Relaxed crystal structures

Sc7Si2Te2 (Imm2), relaxed in r2SCAN:
{"group": "Imm2", "cell": {"a": 4.006, "b": 13.836, "c": 8.802}, "sites": [["Sc", "2a", 0, 0, 0], ["Sc", "4d", 0, 0.1312, 0.4034], ["Sc", "4d", 0, 0.3162, 0.6145], ["Sc", "4d", 0, 0.3474, 0.2439], ["Si", "4d", 0, 0.234, 0.9239], ["Te", "2a", 0, 0, 0.6609], ["Te", "2b", 0, 0.5, 0.7611]]}

ScGeSi (Cmcm), relaxed in r2SCAN:
{"group": "Cmcm", "cell": {"a": 3.84, "b": 14.855, "c": 3.72}, "sites": [["Sc", "4c", 0, 0.1008, 0.25], ["Ge", "4c", 0, 0.7483, 0.25], ["Si", "4c", 0, 0.4502, 0.25]]}

Sc4SiS2 (Cmcm), relaxed in r2SCAN:
{"group": "Cmcm", "cell": {"a": 3.715, "b": 11.956, "c": 12.155}, "sites": [["Sc", "4a", 0, 0, 0], ["Sc", "4c", 0, 0.4469, 0.25], ["Sc", "8f", 0, 0.2728, 0.6237], ["Si", "4c", 0, 0.108, 0.25], ["S", "8f", 0, 0.3643, 0.0608]]}

Sc4SiS2 (R-3m), relaxed in r2SCAN:
{"group": "R-3m", "cell": {"a": 3.658, "c": 36.164}, "sites": [["Sc", "6c", 0, 0, 0.3774], ["Sc", "6c", 0, 0, 0.1311], ["Si", "3a", 0, 0, 0], ["S", "6c", 0, 0, 0.2446]]}

Sc5SiTe4 (I4/m), relaxed in r2SCAN:
{"group": "I4/m", "cell": {"a": 9.244, "c": 5.775}, "sites": [["Sc", "2a", 0, 0, 0], ["Sc", "8h", 0.2337, 0.408, 0], ["Si", "2b", 0, 0, 0.5], ["Te", "8h", 0.0932, 0.6948, 0]]}

Sc3IrAl3Si2 (P-62m), relaxed in r2SCAN:
{"group": "P-62m", "cell": {"a": 6.604, "c": 4.063}, "sites": [["Sc", "3f", 0.4179, 0, 0], ["Ir", "1a", 0, 0, 0], ["Al", "3g", 0.7608, 0, 0.5], ["Si", "2d", "1/3", "2/3", 0.5]]}

Sc4SiS2 (Cmc21), relaxed in r2SCAN:
{"group": "Cmc2_1", "cell": {"a": 3.709, "b": 11.923, "c": 12.262}, "sites": [["Sc", "4a", 0, 0.0124, 0.018], ["Sc", "4a", 0, 0.4473, 0.2483], ["Sc", "4a", 0, 0.2669, 0.6194], ["Sc", "4a", 0, 0.2773, 0.8723], ["Si", "4a", 0, 0.1108, 0.237], ["S", "4a", 0, 0.3697, 0.0564], ["S", "4a", 0, 0.361, 0.4357]]}
